Relaxed surfaces of Zr2AuSb3 (P-4m2)

Miller indices refer to the conventional cell with roughly a = 4.0 Å, c = 9.5 Å. A slab's termination, or an adsorbate's site, needn't be the most stable one. Unless it was free, the lattice is the bulk crystal's, which may come from another functional.

A (001) slab (4 Au, 12 Sb and 8 Zr atoms), relaxed in r2SCAN+rVV10 with the first 12 atoms held:
24
Lattice="3.945 0 0 0 7.89 0 0 0 32.5535" pbc="T T F"
Sb 0 1.972 12.099
Sb 0 5.917 12.099
Zr 1.972 0 12.981
Zr 1.972 3.945 12.981
Sb 1.972 1.972 15.178
Sb 1.972 5.917 15.178
Zr 0 1.972 17.375
Zr 0 5.917 17.375
Sb 1.972 0 18.258
Sb 1.972 3.945 18.258
Au 0 0 20.116
Au 0 3.945 20.116
Sb 3.631 0.001 7.667
Sb 3.638 3.944 7.668
Zr 1.533 1.971 9.083
Zr 1.535 5.919 9.08
Au 3.174 0 10.316
Au 3.165 3.945 10.315
Sb 3.815 1.972 21.935
Sb 0.017 5.918 21.938
Zr 1.918 3.947 22.945
Zr 1.918 7.888 22.946
Sb 0.804 1.973 24.776
Sb 3.033 5.917 24.783

A (102) slab (5 Au, 15 Sb and 10 Zr atoms), relaxed in r2SCAN+rVV10 with the first 14 atoms held:
30
Lattice="3.945 0 0 0 12.6401 0 0 0 30.2406" pbc="T T F"
Zr 1.972 6.969 11.784
Sb 1.972 4.021 11.953
Au 0 9.11 13.494
Zr 0 12.483 13.664
Sb 0 6.427 13.875
Sb 1.972 10.562 14.654
Zr 1.972 4.507 14.866
Sb 1.972 1.559 15.035
Au 0 6.648 16.576
Zr 0 10.02 16.746
Sb 0 3.965 16.958
Sb 1.972 8.1 17.736
Zr 1.972 2.044 17.948
Sb 1.972 11.737 18.118
Sb 0 11.613 7.539
Sb 1.972 3.202 8.608
Sb 1.972 7.082 8.576
Zr 1.972 10.001 8.941
Zr 0 5.193 9.765
Au 0 11.649 10.305
Zr 0 2.132 10.526
Sb 0 8.853 10.803
Sb 1.972 0.32 11.624
Au 0 4.476 19.642
Zr 0 7.462 19.765
Sb 0 1.799 20.153
Sb 1.972 9.575 20.623
Zr 1.972 12.466 20.908
Sb 1.972 5.652 21.105
Au 0 11.251 22.315

A (203) slab (7 Au, 21 Sb and 14 Zr atoms), relaxed in r2SCAN+rVV10 with the first 15 atoms held:
42
Lattice="3.945 0 0 0 23.0249 0 0 0 27.0622" pbc="T T F"
Zr 0 16.071 11.556
Au 0 12.706 11.839
Zr 1.972 20.854 12.122
Sb 0 10.098 12.576
Sb 1.972 17.956 12.685
Sb 1.972 14.3 12.794
Zr 0 3.545 13.248
Au 0 0.18 13.531
Zr 1.972 8.328 13.814
Sb 0 20.597 14.268
Sb 1.972 5.429 14.377
Sb 1.972 1.774 14.486
Zr 0 14.043 14.94
Au 0 10.678 15.223
Zr 1.972 18.826 15.506
Sb 0 1.58 7.284
Au 0 14.869 8.946
Sb 1.972 20.774 8.918
Sb 0 12.266 8.973
Zr 1.972 0.77 9.189
Sb 1.972 16.821 9.402
Au 0 2.757 9.77
Zr 0 19.009 10.316
Sb 1.972 8.002 10.631
Zr 1.972 10.94 10.667
Sb 0 22.53 10.897
Sb 1.972 4.115 11.11
Zr 0 6.348 11.999
Sb 0 8.009 15.826
Sb 1.972 15.986 15.761
Sb 1.972 12.231 16.233
Zr 0 1.501 16.646
Au 0 21.37 16.86
Sb 1.972 3.705 17.287
Zr 1.972 6.609 17.339
Sb 0 18.706 17.819
Sb 1.972 22.791 18.094
Zr 0 11.708 18.346
Zr 1.972 16.733 18.426
Au 0 8.31 18.515
Sb 1.972 13.922 19.001
Sb 1.972 9.836 19.631
